Relaxed structures from a DFT study of an adlayer of acac on Ru/Si-terminated CsCl-type RuSi(110)

They can include metastable forms and reference structures, such as a clean host or a free molecule. Learned potentials proposed many of the starting structures, and made any amorphous part.

A slab (C25H35O10Ru56Si56), relaxed in rev-vdW-DF2 with the first 56 atoms held:
182
Lattice="14.3579 0 0 -4.786 11.8446 0 0 0 27.5" pbc="T T F"
Si 3.59 0 6
Si 10.768 0 6
Ru 1.196 0.846 6
Ru 8.375 0.846 6
Si 5.982 1.692 6
Si 13.161 1.692 6
Ru 3.59 2.538 6
Ru 10.768 2.538 6
Si 1.196 3.384 6
Si 8.375 3.384 6
Ru -1.196 4.23 6
Ru 5.982 4.23 6
Si 3.59 5.076 6
Si 10.768 5.076 6
Ru 1.196 5.922 6
Ru 8.375 5.922 6
Si -1.196 6.768 6
Si 5.982 6.768 6
Ru 3.59 7.614 6
Ru 10.768 7.614 6
Si 1.197 8.46 6
Si 8.375 8.46 6
Ru -1.196 9.306 6
Ru 5.982 9.306 6
Si -3.59 10.152 6
Si 3.59 10.152 6
Ru 1.197 10.999 6
Ru 8.375 10.999 6
Si 0 0 8.072
Si 7.179 0 8.072
Ru 4.786 0.846 8.072
Ru 11.965 0.846 8.072
Si 2.393 1.692 8.072
Si 9.572 1.692 8.072
Ru 0 2.538 8.072
Ru 7.179 2.538 8.072
Si 4.786 3.384 8.072
Si 11.965 3.384 8.072
Ru 2.393 4.23 8.072
Ru 9.572 4.23 8.072
Si 0 5.076 8.072
Si 7.179 5.076 8.072
Ru -2.393 5.922 8.072
Ru 4.786 5.922 8.072
Si 2.393 6.768 8.072
Si 9.572 6.768 8.072
Ru 0 7.614 8.072
Ru 7.179 7.614 8.072
Si -2.393 8.46 8.072
Si 4.786 8.46 8.072
Ru 2.393 9.306 8.072
Ru 9.572 9.306 8.072
Si 0 10.152 8.072
Si 7.179 10.152 8.072
Ru -2.393 10.999 8.072
Ru 4.786 10.999 8.072
Ru 3.572 2.469 10.041
Ru 5.988 4.247 10.019
Ru 1.158 5.928 10.046
Ru 3.597 7.668 10.031
Ru 1.146 0.88 10.108
Ru 10.747 2.525 10.077
Ru -1.172 4.176 10.139
Ru 8.389 5.898 10.098
Ru 10.725 7.642 10.078
Ru -1.155 9.285 10.075
Ru 6.034 9.278 10.086
Ru 1.203 11.032 10.089
Ru 8.391 10.984 10.124
Si 10.753 0.005 10.224
Si 13.142 1.724 10.225
Si 1.208 3.387 10.181
Si 8.351 3.373 10.235
Si 10.799 5.05 10.188
Si 3.589 5.074 10.158
Si -1.193 6.791 10.161
Si 5.973 6.761 10.177
Si 8.367 8.435 10.201
Si -3.583 10.11 10.196
Si 3.591 10.162 10.182
Si -1.186 11.823 10.179
Ru 8.359 0.87 10.261
Si 5.944 1.726 10.268
Si 1.194 8.435 10.251
Ru 2.462 4.23 12.079
Ru -2.346 6.005 12.081
Ru 4.696 5.957 12.081
Si 9.627 6.759 12.101
Si 7.167 10.148 12.142
Ru 4.858 10.826 12.136
Ru -2.421 10.973 12.09
Si -4.745 11.838 12.129
Ru 4.734 0.856 12.223
Ru 11.977 0.896 12.175
Si 2.403 1.771 12.168
Ru 7.032 2.717 12.229
Ru 9.565 4.218 12.184
Si 0.118 5.135 12.179
Si 6.986 5.094 12.174
Ru 7.227 7.53 12.199
Si 4.735 8.383 12.181
Ru 2.383 9.301 12.154
Ru 0.016 2.526 12.315
Ru 0.086 7.617 12.29
Ru 9.497 9.277 12.274
Si 2.353 11.82 12.311
Si 9.651 1.717 12.353
Si 11.918 3.443 12.536
Si -0.022 10.244 12.45
Si -2.268 8.503 12.71
Si 2.327 6.616 12.773
Si 4.782 3.517 12.921
O 3.395 11.827 13.735
C 8.788 1.266 14.077
O -0.254 9.918 14.118
O 12.304 3.592 14.239
O 12.331 0.585 14.331
C 7.709 2.295 14.322
C -0.677 3.407 14.323
O 9.281 4.11 14.293
C 10.246 8.354 14.333
C 0.438 8.666 14.272
O 4.585 1.054 14.385
C -0.138 2.062 14.448
O 7.208 8.027 14.381
O -2.785 8.733 14.377
C 1.881 9.095 14.387
O 2.722 6.88 14.49
C 9.216 9.359 14.485
H 10.827 6.275 14.606
H -2.654 11.649 14.568
C 8.194 3.581 14.731
O 4.812 3.796 14.665
C 2.888 8.194 14.713
H -0.3 5.483 14.788
H 2.016 10.104 14.796
H 6.861 1.92 14.914
H 9.087 6.547 14.852
H 9.557 10.298 14.932
C 13.263 1.096 14.981
H 0.822 2.058 14.978
C 10.078 6.993 14.975
C 7.926 8.86 14.983
H 1.075 4.389 15.145
C -0.02 4.485 15.146
H 4.999 8.041 15.076
H 10.276 0.148 15.179
C 3.651 1.139 15.241
C 9.617 1.013 15.326
H 7.033 5.274 15.394
H -1.085 7.665 15.479
C -0.04 7.987 15.547
C 4.115 8.564 15.471
H 4.275 9.651 15.451
C -2.052 11.826 15.489
H 10.24 1.889 15.559
H -1.481 10.899 15.631
C 4.08 3.549 15.726
C 7.515 4.376 15.817
H 0.6 7.129 15.786
C 3.464 2.337 15.991
H 3.382 5.518 16.103
H 10.274 7.141 16.055
H 8.935 0.815 16.173
H -0.398 4.39 16.182
H 6.811 10.238 16.15
H 2.055 0.167 16.331
C 7.437 9.345 16.321
H 6.767 3.784 16.354
H 0.042 8.719 16.375
C 13.359 0.817 16.461
H 8.296 4.717 16.515
H 3.983 8.242 16.521
C 3.915 4.719 16.644
H 14.192 0.124 16.664
H 12.428 0.377 16.833
H 6.807 8.578 16.787
H 2.806 2.296 16.861
H 4.901 5.127 16.914
H 13.576 1.748 17.006
H 8.262 9.624 16.988
H 3.37 4.45 17.557

A slab (C25H35O10Ru56Si56), relaxed in rev-vdW-DF2 with the first 56 atoms held:
182
Lattice="14.3579 0 0 -4.786 11.8446 0 0 0 27.5" pbc="T T F"
Si 3.59 0 6
Si 10.768 0 6
Ru 1.196 0.846 6
Ru 8.375 0.846 6
Si 5.982 1.692 6
Si 13.161 1.692 6
Ru 3.59 2.538 6
Ru 10.768 2.538 6
Si 1.196 3.384 6
Si 8.375 3.384 6
Ru -1.196 4.23 6
Ru 5.982 4.23 6
Si 3.59 5.076 6
Si 10.768 5.076 6
Ru 1.196 5.922 6
Ru 8.375 5.922 6
Si -1.196 6.768 6
Si 5.982 6.768 6
Ru 3.59 7.614 6
Ru 10.768 7.614 6
Si 1.197 8.46 6
Si 8.375 8.46 6
Ru -1.196 9.306 6
Ru 5.982 9.306 6
Si -3.59 10.152 6
Si 3.59 10.152 6
Ru 1.197 10.999 6
Ru 8.375 10.999 6
Si 0 0 8.072
Si 7.179 0 8.072
Ru 4.786 0.846 8.072
Ru 11.965 0.846 8.072
Si 2.393 1.692 8.072
Si 9.572 1.692 8.072
Ru 0 2.538 8.072
Ru 7.179 2.538 8.072
Si 4.786 3.384 8.072
Si 11.965 3.384 8.072
Ru 2.393 4.23 8.072
Ru 9.572 4.23 8.072
Si 0 5.076 8.072
Si 7.179 5.076 8.072
Ru -2.393 5.922 8.072
Ru 4.786 5.922 8.072
Si 2.393 6.768 8.072
Si 9.572 6.768 8.072
Ru 0 7.614 8.072
Ru 7.179 7.614 8.072
Si -2.393 8.46 8.072
Si 4.786 8.46 8.072
Ru 2.393 9.306 8.072
Ru 9.572 9.306 8.072
Si 0 10.152 8.072
Si 7.179 10.152 8.072
Ru -2.393 10.999 8.072
Ru 4.786 10.999 8.072
Ru 3.571 2.469 10.042
Ru 5.984 4.241 10.015
Ru 1.17 5.914 10.04
Ru 3.592 7.674 10.033
Ru 1.14 0.887 10.107
Ru 10.744 2.527 10.071
Ru -1.174 4.173 10.126
Ru 8.397 5.902 10.058
Ru 10.748 7.683 10.13
Ru -1.134 9.27 10.133
Ru 6.033 9.278 10.086
Ru 1.198 11.03 10.078
Ru 8.389 10.985 10.124
Si 10.746 0.009 10.221
Si 13.139 1.722 10.224
Si 1.204 3.388 10.187
Si 8.361 3.388 10.218
Si 3.595 5.077 10.158
Si 10.784 5.069 10.198
Si -1.182 6.755 10.15
Si 5.994 6.76 10.154
Si 8.399 8.431 10.236
Si -3.598 10.155 10.161
Si 3.592 10.169 10.18
Si -1.18 11.835 10.176
Ru 8.356 0.87 10.252
Si 5.944 1.721 10.262
Si 1.211 8.427 10.252
Ru 2.483 4.221 12.085
Si 7.031 5.09 12.134
Ru -2.344 5.963 12.081
Ru 4.717 5.971 12.064
Ru 4.855 10.832 12.137
Ru -2.432 11 12.071
Si 0.043 0.01 12.163
Ru 4.751 0.856 12.226
Ru 11.965 0.904 12.168
Si 2.408 1.766 12.178
Ru 7.051 2.712 12.216
Ru 9.569 4.237 12.175
Si 0.128 5.12 12.196
Ru 7.255 7.51 12.169
Si 4.737 8.399 12.165
Si -2.361 8.46 12.173
Ru 2.363 9.332 12.158
Si 7.146 10.142 12.152
Ru 0.012 2.528 12.319
Ru 0.12 7.569 12.268
Si 2.366 11.838 12.325
Si 9.648 1.736 12.356
Ru 9.473 9.359 12.361
Si -0.025 10.253 12.428
Si 11.923 3.431 12.562
Si 9.649 6.74 12.59
Si 2.354 6.609 12.764
Si 4.829 3.563 12.911
O 8.177 0.013 13.758
C 8.797 1.294 14.087
O -0.369 9.809 14.06
C 0.405 8.604 14.233
O 12.315 0.555 14.302
C 7.731 2.346 14.32
C -0.674 3.352 14.342
O 12.309 3.544 14.265
O 9.327 4.141 14.28
O 9.826 7.079 14.288
O 7.013 7.707 14.333
O 4.687 1.192 14.387
C 9.97 8.457 14.369
C 1.815 9.116 14.36
C 8.779 9.311 14.443
C -0.138 2.005 14.46
O 2.76 6.935 14.461
O 4.904 3.936 14.641
C 8.25 3.622 14.74
C 2.872 8.263 14.66
H -2.516 11.784 14.68
H -0.258 5.421 14.792
H -2.282 8.567 14.84
H 1.901 10.124 14.787
H 6.884 1.986 14.923
C 13.271 1.014 14.957
H 0.825 1.991 14.982
C 7.626 8.591 14.966
H 8.975 10.24 14.981
H 4.957 8.138 15.093
H 10.274 0.167 15.2
H 1.092 4.304 15.167
C -0.001 4.421 15.162
C 9.627 1.043 15.336
C 3.788 1.287 15.281
C -3.25 8.84 15.266
H 7.102 5.305 15.408
H -0.972 7.359 15.425
C 4.071 8.688 15.434
H 4.228 9.772 15.355
C -0.013 7.881 15.508
H -3.244 9.915 15.464
C 2.913 0.114 15.572
H 10.264 1.912 15.559
C 4.207 3.701 15.726
H -1.263 11.051 15.669
C 7.612 4.428 15.84
H 0.75 7.139 15.776
C 3.609 2.486 16.022
H 3.474 5.654 16.107
H 8.944 0.866 16.188
H -0.387 4.345 16.197
H 10.987 8.291 16.219
H -0.082 8.619 16.331
C 13.394 0.633 16.411
H 6.899 3.841 16.429
C 7.261 8.835 16.406
H 2.281 0.271 16.457
H 8.422 4.81 16.48
H 3.904 8.428 16.497
H 6.655 9.755 16.47
H 0.029 0.204 16.619
C 4.058 4.881 16.633
H 7.825 11.766 16.696
H 5.045 5.321 16.843
H 6.668 7.999 16.797
H 2.974 2.446 16.909
H 13.304 1.541 17.029
H 8.161 8.984 17.021
H 3.568 4.613 17.577

A slab (C30H42O12Ru56Si56), relaxed in rev-vdW-DF2 with the first 56 atoms held:
196
Lattice="14.3579 0 0 -4.786 11.8446 0 0 0 27.5" pbc="T T F"
Si 3.59 0 6
Si 10.768 0 6
Ru 1.196 0.846 6
Ru 8.375 0.846 6
Si 5.982 1.692 6
Si 13.161 1.692 6
Ru 3.59 2.538 6
Ru 10.768 2.538 6
Si 1.196 3.384 6
Si 8.375 3.384 6
Ru -1.196 4.23 6
Ru 5.982 4.23 6
Si 3.59 5.076 6
Si 10.768 5.076 6
Ru 1.196 5.922 6
Ru 8.375 5.922 6
Si -1.196 6.768 6
Si 5.982 6.768 6
Ru 3.59 7.614 6
Ru 10.768 7.614 6
Si 1.197 8.46 6
Si 8.375 8.46 6
Ru -1.196 9.306 6
Ru 5.982 9.306 6
Si -3.59 10.152 6
Si 3.59 10.152 6
Ru 1.197 10.999 6
Ru 8.375 10.999 6
Si 0 0 8.072
Si 7.179 0 8.072
Ru 4.786 0.846 8.072
Ru 11.965 0.846 8.072
Si 2.393 1.692 8.072
Si 9.572 1.692 8.072
Ru 0 2.538 8.072
Ru 7.179 2.538 8.072
Si 4.786 3.384 8.072
Si 11.965 3.384 8.072
Ru 2.393 4.23 8.072
Ru 9.572 4.23 8.072
Si 0 5.076 8.072
Si 7.179 5.076 8.072
Ru -2.393 5.922 8.072
Ru 4.786 5.922 8.072
Si 2.393 6.768 8.072
Si 9.572 6.768 8.072
Ru 0 7.614 8.072
Ru 7.179 7.614 8.072
Si -2.393 8.46 8.072
Si 4.786 8.46 8.072
Ru 2.393 9.306 8.072
Ru 9.572 9.306 8.072
Si 0 10.152 8.072
Si 7.179 10.152 8.072
Ru -2.393 10.999 8.072
Ru 4.786 10.999 8.072
Ru 1.158 0.827 10.022
Ru 5.997 4.24 10.032
Ru 8.383 5.916 10.042
Ru 3.584 2.537 10.053
Ru 10.756 2.548 10.078
Ru 1.214 5.845 10.064
Ru 3.567 7.641 10.062
Ru 10.768 7.693 10.081
Ru -1.123 9.3 10.115
Ru 6.01 9.253 10.081
Si -3.598 10.171 10.138
Ru 8.362 10.967 10.104
Ru 1.195 11.062 10.083
Si 3.589 0.045 10.196
Si 10.742 0.004 10.214
Ru 8.382 0.866 10.219
Si 13.166 1.704 10.179
Si 1.247 3.346 10.25
Si 8.37 3.399 10.187
Ru -1.217 4.211 10.208
Si 3.587 5.038 10.209
Si 10.787 5.136 10.23
Si 5.99 6.743 10.152
Si -1.189 6.764 10.156
Si 8.394 8.414 10.22
Si 1.232 8.46 10.195
Si 3.602 10.172 10.172
Si 5.924 1.728 10.261
Si 0.071 0.006 12.145
Ru 11.989 0.874 12.131
Ru 4.751 5.934 12.09
Ru -2.391 6.117 12.117
Ru 0.162 7.569 12.132
Si 4.781 8.411 12.133
Si -2.429 8.506 12.121
Ru 2.368 9.364 12.124
Si 7.148 10.147 12.135
Ru 4.857 10.825 12.131
Ru -2.421 11.005 12.071
Ru 0.055 2.422 12.174
Ru 7.131 2.665 12.187
Ru 9.543 4.292 12.152
Si 7.084 5.072 12.15
Ru 7.251 7.51 12.178
Si 7.156 0.021 12.298
Ru 4.734 0.902 12.279
Si 9.684 1.749 12.32
Si 11.869 3.381 12.34
Ru 2.44 4.139 12.297
Si 0.068 5.073 12.323
Ru 9.481 9.352 12.309
Si -0.017 10.245 12.357
Si 2.357 6.628 12.566
Si 9.679 6.816 12.722
Si 2.274 1.602 12.829
Si 4.891 3.458 12.817
O 8.201 0.01 13.722
O -0.984 5.083 13.724
O -0.404 9.737 13.975
C 8.885 1.258 14.053
C 12.69 3.842 14.075
C 0.39 8.549 14.117
O 12.336 0.771 14.255
C 7.851 2.366 14.284
C -0.622 2.731 14.269
O 9.335 4.25 14.252
O 2.852 6.913 14.258
C 1.786 9.054 14.297
O 9.784 7.226 14.418
O 7.011 7.818 14.351
C 9.936 8.613 14.361
C 8.74 9.467 14.381
O 4.965 0.826 14.494
O 2.143 1.157 14.536
O 4.93 3.811 14.527
O 2.148 4.291 14.508
C 2.888 8.233 14.523
H 1.866 10.049 14.742
C 13.137 1.538 14.856
H 0.159 3.109 14.935
C 8.505 3.531 14.87
H -2.332 8.621 14.891
C 7.593 8.755 14.932
H 8.914 10.438 14.852
H 7.089 1.992 14.97
H 4.962 8.157 15.032
H -3.136 10.189 15.038
H 10.309 0.021 15.116
H -1.093 7.242 15.051
H 11.324 5.092 15.217
C -0.103 7.671 15.245
C -3.265 9.109 15.175
C 9.679 0.902 15.299
H 4.182 9.762 15.299
C 11.954 4.204 15.356
H 0.584 6.831 15.352
C 4.048 8.672 15.35
H 10.334 1.724 15.611
C 5.26 1.033 15.697
H 11.316 3.381 15.703
C 2.074 4.021 15.731
C 2.255 1.475 15.796
C 5.122 3.559 15.788
H 8.974 0.684 16.124
H -1.653 4.414 16.141
H 6.04 5.429 16.242
H -0.129 8.244 16.195
H -3.455 8.885 16.244
H 0.402 10.782 16.182
C 13.344 1.21 16.316
C 2.201 2.737 16.345
C 8.371 3.891 16.329
H 2.175 6.09 16.338
H -1.756 11.38 16.268
C 5.272 2.307 16.354
H 8.294 4.982 16.445
H 4.298 5.416 16.44
H 3.851 8.388 16.403
C 7.222 9.092 16.352
H 6.765 10.096 16.374
H 1.992 11.548 16.395
H 13.442 0.126 16.471
C 0.906 11.691 16.535
C 5.202 4.815 16.609
C 2.368 0.288 16.713
H -0.161 1.744 16.748
C 1.767 5.143 16.706
H 7.541 3.376 16.82
H 9.309 3.588 16.823
H 0.672 5.25 16.783
H 6.514 8.361 16.758
H -3.405 11.658 16.836
H 12.434 1.528 16.855
H 8.125 9.131 16.981
H 5.445 2.289 17.431
H 2.251 2.756 17.434
H 5.506 0.002 17.607
H 2.736 0.577 17.705
H 5.329 4.616 17.681
H 2.152 4.924 17.711

A slab (C30H42O12Ru56Si56), relaxed in rev-vdW-DF2 with the first 56 atoms held:
196
Lattice="14.3579 0 0 -4.786 11.8446 0 0 0 27.5" pbc="T T F"
Si 3.59 0 6
Si 10.768 0 6
Ru 1.196 0.846 6
Ru 8.375 0.846 6
Si 5.982 1.692 6
Si 13.161 1.692 6
Ru 3.59 2.538 6
Ru 10.768 2.538 6
Si 1.196 3.384 6
Si 8.375 3.384 6
Ru -1.196 4.23 6
Ru 5.982 4.23 6
Si 3.59 5.076 6
Si 10.768 5.076 6
Ru 1.196 5.922 6
Ru 8.375 5.922 6
Si -1.196 6.768 6
Si 5.982 6.768 6
Ru 3.59 7.614 6
Ru 10.768 7.614 6
Si 1.197 8.46 6
Si 8.375 8.46 6
Ru -1.196 9.306 6
Ru 5.982 9.306 6
Si -3.59 10.152 6
Si 3.59 10.152 6
Ru 1.197 10.999 6
Ru 8.375 10.999 6
Si 0 0 8.072
Si 7.179 0 8.072
Ru 4.786 0.846 8.072
Ru 11.965 0.846 8.072
Si 2.393 1.692 8.072
Si 9.572 1.692 8.072
Ru 0 2.538 8.072
Ru 7.179 2.538 8.072
Si 4.786 3.384 8.072
Si 11.965 3.384 8.072
Ru 2.393 4.23 8.072
Ru 9.572 4.23 8.072
Si 0 5.076 8.072
Si 7.179 5.076 8.072
Ru -2.393 5.922 8.072
Ru 4.786 5.922 8.072
Si 2.393 6.768 8.072
Si 9.572 6.768 8.072
Ru 0 7.614 8.072
Ru 7.179 7.614 8.072
Si -2.393 8.46 8.072
Si 4.786 8.46 8.072
Ru 2.393 9.306 8.072
Ru 9.572 9.306 8.072
Si 0 10.152 8.072
Si 7.179 10.152 8.072
Ru -2.393 10.999 8.072
Ru 4.786 10.999 8.072
Ru 1.153 0.823 10.008
Ru 3.573 2.563 10.02
Ru 6.007 4.24 10.036
Ru 8.385 5.916 10.049
Ru 1.205 11.026 10.046
Ru 10.758 2.556 10.087
Ru 1.208 5.864 10.096
Si -1.192 6.749 10.147
Ru 3.559 7.628 10.108
Ru 10.754 7.691 10.066
Ru -1.116 9.255 10.135
Ru 6.002 9.254 10.082
Si -3.605 10.175 10.133
Ru 8.354 10.964 10.11
Si 3.585 0.048 10.151
Si 10.745 0.019 10.222
Ru 8.371 0.869 10.207
Si 5.938 1.73 10.205
Si 13.184 1.708 10.197
Si 8.377 3.399 10.201
Ru -1.203 4.202 10.236
Si 3.596 5.041 10.221
Si 10.784 5.133 10.241
Si 5.999 6.743 10.163
Si 8.39 8.418 10.225
Si 1.244 8.485 10.193
Si 3.599 10.182 10.169
Si 1.254 3.352 10.254
Ru -2.396 11.009 12.043
Ru 4.72 0.899 12.128
Ru 12.002 0.894 12.144
Ru 4.792 5.887 12.119
Ru -2.39 6.138 12.109
Ru 0.189 7.558 12.146
Si 4.824 8.411 12.114
Si -2.531 8.525 12.115
Ru 2.359 9.401 12.143
Si 7.138 10.167 12.139
Ru 4.847 10.842 12.13
Si -4.693 11.843 12.144
Ru 0.127 2.396 12.193
Ru 7.138 2.635 12.198
Ru 9.537 4.29 12.178
Si 7.107 5.06 12.16
Ru 7.255 7.526 12.188
Si 7.11 0.053 12.347
Si 11.89 3.392 12.349
Ru 2.464 4.157 12.298
Si 0.083 5.062 12.317
Ru 9.472 9.36 12.317
Si 0.019 10.278 12.286
Si 9.681 1.757 12.355
Si 2.39 6.64 12.496
Si 9.677 6.808 12.741
Si 2.399 1.614 12.869
Si 4.895 3.374 12.924
O -0.945 5.082 13.729
O -0.505 9.146 13.659
O 3.445 11.825 13.716
C 8.879 1.23 14.087
C 12.741 3.838 14.074
O 2.961 6.998 14.15
C 0.478 8.321 14.164
O 12.366 0.805 14.274
C 7.809 2.321 14.3
C -0.56 2.743 14.281
O 9.297 4.208 14.287
O 7.022 7.903 14.348
C 1.762 9.052 14.299
O 9.753 7.203 14.438
C 2.946 8.329 14.431
C 9.963 8.58 14.391
C 8.809 9.483 14.404
O 2.284 4.308 14.537
O 2.338 1.153 14.555
O 4.933 3.213 14.659
H 1.711 10.015 14.828
C 13.211 1.542 14.858
H 0.228 3.132 14.937
C 8.505 3.459 14.916
C 7.628 8.818 14.941
H 9.023 10.446 14.876
H 7.012 1.926 14.952
H 6.405 5.575 14.958
H 4.659 5.845 14.954
H -2.334 8.384 14.958
H 5.025 8.382 14.954
H -2.949 10.05 15.031
H 10.333 0.018 15.125
H -0.922 6.99 15.142
H 11.323 5.045 15.2
C -3.204 8.997 15.202
C 9.668 0.867 15.335
C 11.982 4.179 15.346
C 0.034 7.489 15.336
C 4.073 8.813 15.279
H 4.123 9.909 15.268
C 5.48 5.394 15.534
H 0.779 6.713 15.521
H 10.292 1.699 15.685
H 11.37 3.332 15.681
C 5.262 3.927 15.717
C 2.432 1.469 15.822
C 2.324 4.026 15.761
H 8.958 0.593 16.137
H -1.641 4.412 16.14
H -0.05 8.129 16.236
C 13.484 1.18 16.298
H 2.611 6.099 16.285
H 3.886 8.477 16.318
H -3.437 8.838 16.273
H 13.52 0.09 16.442
O 5.488 1.024 16.395
C 2.381 2.731 16.367
C 8.469 3.734 16.401
C 7.238 9.171 16.351
H 6.795 10.182 16.356
H -1.393 11.499 16.39
H 5.574 5.911 16.499
H 7.919 4.667 16.594
H -3.157 11.507 16.644
C 2.543 0.271 16.719
H 0.037 1.654 16.678
H 9.502 3.904 16.739
C 2.292 5.168 16.763
H 6.511 8.455 16.75
H 12.634 1.558 16.893
H 8.005 2.922 16.967
C 5.407 3.34 16.954
H 8.13 9.203 16.996
H 1.262 5.292 17.139
C 5.459 1.925 17.247
H 2.446 2.753 17.455
H 2.935 4.945 17.626
H 2.693 0.558 17.767
H 5.582 4.02 17.791
C 5.551 1.564 18.727
H 5.446 0.479 18.848
H 6.53 1.873 19.131
H 4.782 2.087 19.318

A slab (C30H42O12Ru56Si56), relaxed in rev-vdW-DF2 with the first 56 atoms held:
196
Lattice="14.3579 0 0 -4.786 11.8446 0 0 0 27.5" pbc="T T F"
Si 3.59 0 6
Si 10.768 0 6
Ru 1.196 0.846 6
Ru 8.375 0.846 6
Si 5.982 1.692 6
Si 13.161 1.692 6
Ru 3.59 2.538 6
Ru 10.768 2.538 6
Si 1.196 3.384 6
Si 8.375 3.384 6
Ru -1.196 4.23 6
Ru 5.982 4.23 6
Si 3.59 5.076 6
Si 10.768 5.076 6
Ru 1.196 5.922 6
Ru 8.375 5.922 6
Si -1.196 6.768 6
Si 5.982 6.768 6
Ru 3.59 7.614 6
Ru 10.768 7.614 6
Si 1.197 8.46 6
Si 8.375 8.46 6
Ru -1.196 9.306 6
Ru 5.982 9.306 6
Si -3.59 10.152 6
Si 3.59 10.152 6
Ru 1.197 10.999 6
Ru 8.375 10.999 6
Si 0 0 8.072
Si 7.179 0 8.072
Ru 4.786 0.846 8.072
Ru 11.965 0.846 8.072
Si 2.393 1.692 8.072
Si 9.572 1.692 8.072
Ru 0 2.538 8.072
Ru 7.179 2.538 8.072
Si 4.786 3.384 8.072
Si 11.965 3.384 8.072
Ru 2.393 4.23 8.072
Ru 9.572 4.23 8.072
Si 0 5.076 8.072
Si 7.179 5.076 8.072
Ru -2.393 5.922 8.072
Ru 4.786 5.922 8.072
Si 2.393 6.768 8.072
Si 9.572 6.768 8.072
Ru 0 7.614 8.072
Ru 7.179 7.614 8.072
Si -2.393 8.46 8.072
Si 4.786 8.46 8.072
Ru 2.393 9.306 8.072
Ru 9.572 9.306 8.072
Si 0 10.152 8.072
Si 7.179 10.152 8.072
Ru -2.393 10.999 8.072
Ru 4.786 10.999 8.072
Ru 1.154 0.819 10.01
Ru 3.565 2.561 10.022
Ru 6.002 4.239 10.035
Ru 8.383 5.916 10.05
Ru 1.211 11.027 10.044
Ru 10.757 2.553 10.087
Ru 1.21 5.85 10.069
Ru 3.555 7.631 10.088
Ru 10.766 7.686 10.079
Ru -1.137 9.297 10.112
Ru 6.003 9.254 10.081
Si -3.6 10.167 10.14
Ru 8.356 10.965 10.109
Si 3.587 0.041 10.154
Si 10.745 0.012 10.223
Ru 8.375 0.867 10.214
Si 5.941 1.727 10.195
Si 13.18 1.708 10.198
Si 8.374 3.398 10.202
Ru -1.208 4.202 10.231
Si 3.593 5.045 10.221
Si 10.782 5.132 10.244
Si 5.993 6.744 10.162
Si -1.194 6.764 10.152
Si 8.396 8.415 10.222
Si 1.227 8.475 10.2
Si 3.599 10.177 10.174
Si 1.245 3.35 10.252
Ru 4.738 0.914 12.122
Ru 12 0.887 12.145
Ru 4.772 5.907 12.114
Ru -2.384 6.117 12.119
Ru 0.146 7.587 12.136
Si 4.794 8.408 12.123
Si -2.434 8.519 12.122
Ru 2.363 9.388 12.136
Si 7.154 10.156 12.135
Ru 4.854 10.834 12.133
Ru -2.414 11.024 12.054
Si -4.715 11.838 12.141
Ru 0.122 2.395 12.192
Ru 7.132 2.635 12.2
Ru 9.531 4.286 12.176
Si 7.088 5.059 12.16
Ru 7.251 7.526 12.181
Si 7.127 0.044 12.336
Si 11.879 3.386 12.347
Ru 2.451 4.174 12.298
Si 0.099 5.083 12.324
Ru 9.502 9.341 12.303
Si 9.678 1.753 12.355
Si -0.001 10.296 12.367
Si 2.357 6.676 12.542
Si 9.67 6.799 12.717
Si 2.413 1.653 12.801
Si 4.918 3.419 12.924
O -0.96 5.087 13.717
O 3.445 11.824 13.717
O -0.447 9.726 13.951
C 8.875 1.231 14.087
C 12.732 3.836 14.069
C 0.383 8.571 14.132
O 2.849 7 14.214
O 12.361 0.807 14.276
C 7.803 2.321 14.297
C -0.567 2.748 14.281
O 9.288 4.212 14.285
O 7.009 7.909 14.337
C 1.755 9.126 14.309
O 9.747 7.197 14.412
C 9.953 8.576 14.364
C 8.8 9.482 14.389
O 2.471 1.148 14.472
O 2.29 4.284 14.504
C 2.886 8.334 14.469
O 4.948 3.254 14.659
H 1.795 10.109 14.795
C 13.217 1.539 14.853
H 0.217 3.138 14.939
C 8.495 3.462 14.912
H 4.613 5.886 14.889
H -2.33 8.437 14.886
C 7.615 8.829 14.925
H 9.022 10.443 14.861
H 7.006 1.93 14.952
H 6.365 5.652 14.963
H 4.977 8.333 14.957
H -3.002 10.068 15.034
H 10.326 0.022 15.131
H -0.997 7.162 15.096
H 11.313 5.044 15.192
C -3.218 9.002 15.17
C 9.662 0.872 15.337
C 11.976 4.181 15.341
C -0.061 7.698 15.289
C 4.04 8.784 15.3
H 4.117 9.879 15.295
C 5.423 5.464 15.506
H 0.707 6.939 15.462
C 2.53 1.439 15.748
H 10.286 1.704 15.686
H 11.369 3.333 15.683
C 2.272 3.984 15.725
C 5.229 3.999 15.713
H 8.949 0.599 16.137
H -1.646 4.424 16.13
H -0.169 8.319 16.201
H -3.421 8.793 16.239
H -1.305 11.433 16.217
C 13.526 1.162 16.28
C 2.394 2.686 16.313
H 2.48 6.044 16.307
H 3.865 8.446 16.34
C 7.214 9.203 16.325
H 6.767 10.212 16.31
H 13.487 0.075 16.432
C 8.444 3.744 16.394
O 5.545 1.126 16.468
H 5.47 6.002 16.463
C 2.683 0.228 16.62
H 0.129 1.571 16.612
H 7.89 4.676 16.577
H -3.041 11.495 16.612
H 9.473 3.917 16.742
C 2.077 5.112 16.718
H 6.487 8.492 16.732
H 12.74 1.612 16.912
H 0.995 5.253 16.889
H 7.976 2.932 16.958
C 5.359 3.447 16.967
H 8.101 9.25 16.977
C 5.458 2.043 17.297
H 2.427 2.691 17.403
H 2.917 0.499 17.656
H 2.545 4.884 17.685
H 5.493 4.154 17.789
C 5.52 1.722 18.787
H 5.529 0.635 18.93
H 6.432 2.151 19.233
H 4.666 2.165 19.324
